Relaxed point defects in RaHfN2 (Pbca)

Each is one defect in a periodic cell, named by the atoms that it adds and removes. Nearby atoms may have rearranged, and its site needn't be the most stable one. Unless it was free, the lattice is the bulk crystal's, which may come from another functional.

One N vacancy (Hf32N63Ra32, net moment 1 μB), relaxed in r2SCAN:
127
Lattice="12.1816 0 0 24.3632 12.2241 0 24.3632 0 17.2224" pbc="T T T"
N 23.95 9.892 0.173
N 29.993 9.855 0.234
N 9.855 3.445 0.645
N 15.907 3.425 0.617
Hf 13.936 3.156 1.032
Hf 20.024 3.242 1.043
Ra 16.718 6.038 0.981
Ra 22.842 6.074 0.981
Ra 10.608 -0.001 1.135
Hf 25.662 9.3 1.123
Hf 31.754 9.319 1.13
Ra 4.593 0.014 1.201
N 19.299 5.075 1.559
N 13.19 4.907 1.686
N 26.585 10.98 1.928
N 32.618 11.035 1.852
N 19.66 1.998 2.637
N 25.191 8.069 2.695
N 31.388 8.143 2.769
Ra 28.635 9.137 3.122
Ra 34.688 9.153 3.126
Hf 13.655 0.105 3.246
Hf 19.763 6.217 3.189
Hf 25.84 6.186 3.22
Hf 7.551 0.074 3.324
Ra 17.187 3.286 3.299
Ra 23.253 3.309 3.262
N 21.787 6.113 3.585
N 27.863 6.211 3.601
N 30.043 11.622 3.841
N 36.167 11.681 3.782
N 18.689 5.508 4.792
N 24.79 5.532 4.853
N 8.701 0.043 5.019
N 14.74 0.121 4.982
Hf 22.899 6.195 5.308
Hf 29.002 6.193 5.304
Ra 31.534 9.402 5.33
Ra 37.62 9.406 5.283
Hf 10.719 0.139 5.407
Hf 16.765 0.147 5.41
Ra 20.116 3.05 5.471
Ra 26.2 3.067 5.626
N 17.412 2.041 5.88
N 23.434 2.068 5.856
N 35.136 8.139 5.94
N 29.116 8.107 5.996
N 28.259 4.945 6.782
N 22.154 4.969 6.797
N 35.538 11.19 7.016
N 41.527 11.207 7.041
Ra 25.897 6.183 7.433
Ra 31.969 6.155 7.421
Hf 23.047 3.246 7.493
Hf 29.164 3.233 7.496
Hf 34.786 9.371 7.549
Hf 40.869 9.358 7.566
Ra 38.115 12.142 7.634
Ra 44.149 12.197 7.605
N 38.841 9.484 7.92
N 32.771 9.57 7.95
N 24.807 3.789 8.391
N 30.891 3.805 8.428
N 21.76 2.339 8.833
N 27.842 2.32 8.803
N 35.806 8.802 9.252
N 41.9 8.853 9.282
Ra 28.963 6.187 9.583
Ra 35.036 6.173 9.594
Hf 37.823 8.979 9.644
Hf 20.014 2.893 9.747
Hf 26.102 2.883 9.728
Hf 31.742 9.007 9.652
Ra 41.118 12.19 9.814
Ra 47.191 12.203 9.788
N 32.436 7.161 10.158
N 38.55 7.161 10.196
N 25.198 1.177 10.449
N 19.114 1.178 10.455
N 38.217 10.231 11.22
N 26.526 4.074 11.345
N 44.323 10.23 11.252
N 32.602 4.086 11.367
Ra 23.149 3.078 11.733
Ra 29.245 3.079 11.723
Hf 32.013 6.008 11.791
Hf 38.111 5.982 11.805
Ra 40.65 8.937 11.89
Ra 46.761 8.96 11.894
Hf 50.303 12.144 11.918
Hf 44.22 12.152 11.931
N 36.091 6.024 12.196
N 29.993 6.072 12.195
N 21.726 0.615 12.433
N 27.818 0.585 12.43
N 39.17 6.688 13.426
N 33.089 6.753 13.377
N 49.177 12.152 13.628
N 55.268 12.157 13.638
Ra 26.344 2.81 13.916
Ra 32.407 2.834 13.94
Hf 34.949 6.044 13.895
Hf 41.056 6.022 13.909
Hf 47.161 12.109 14.031
Hf 53.247 12.085 14.036
Ra 43.834 9.182 14.094
Ra 49.943 9.181 14.127
N 46.558 10.197 14.481
N 52.682 10.16 14.479
N 28.806 4.083 14.554
N 34.812 4.133 14.594
N 41.796 7.253 15.398
N 47.889 7.283 15.369
N 28.442 1.019 15.659
N 34.568 1.058 15.652
Ra 38.057 6.021 16.014
Ra 44.179 6.074 16.034
Hf 40.891 8.965 16.105
Hf 46.987 8.992 16.087
Ra 31.953 0.047 16.233
Hf 29.157 2.855 16.162
Hf 35.262 2.903 16.171
Ra 25.834 0.066 16.258
N 37.307 2.822 16.49
N 31.168 2.675 16.572
N 45.255 8.431 17.024
N 51.324 8.403 17.015
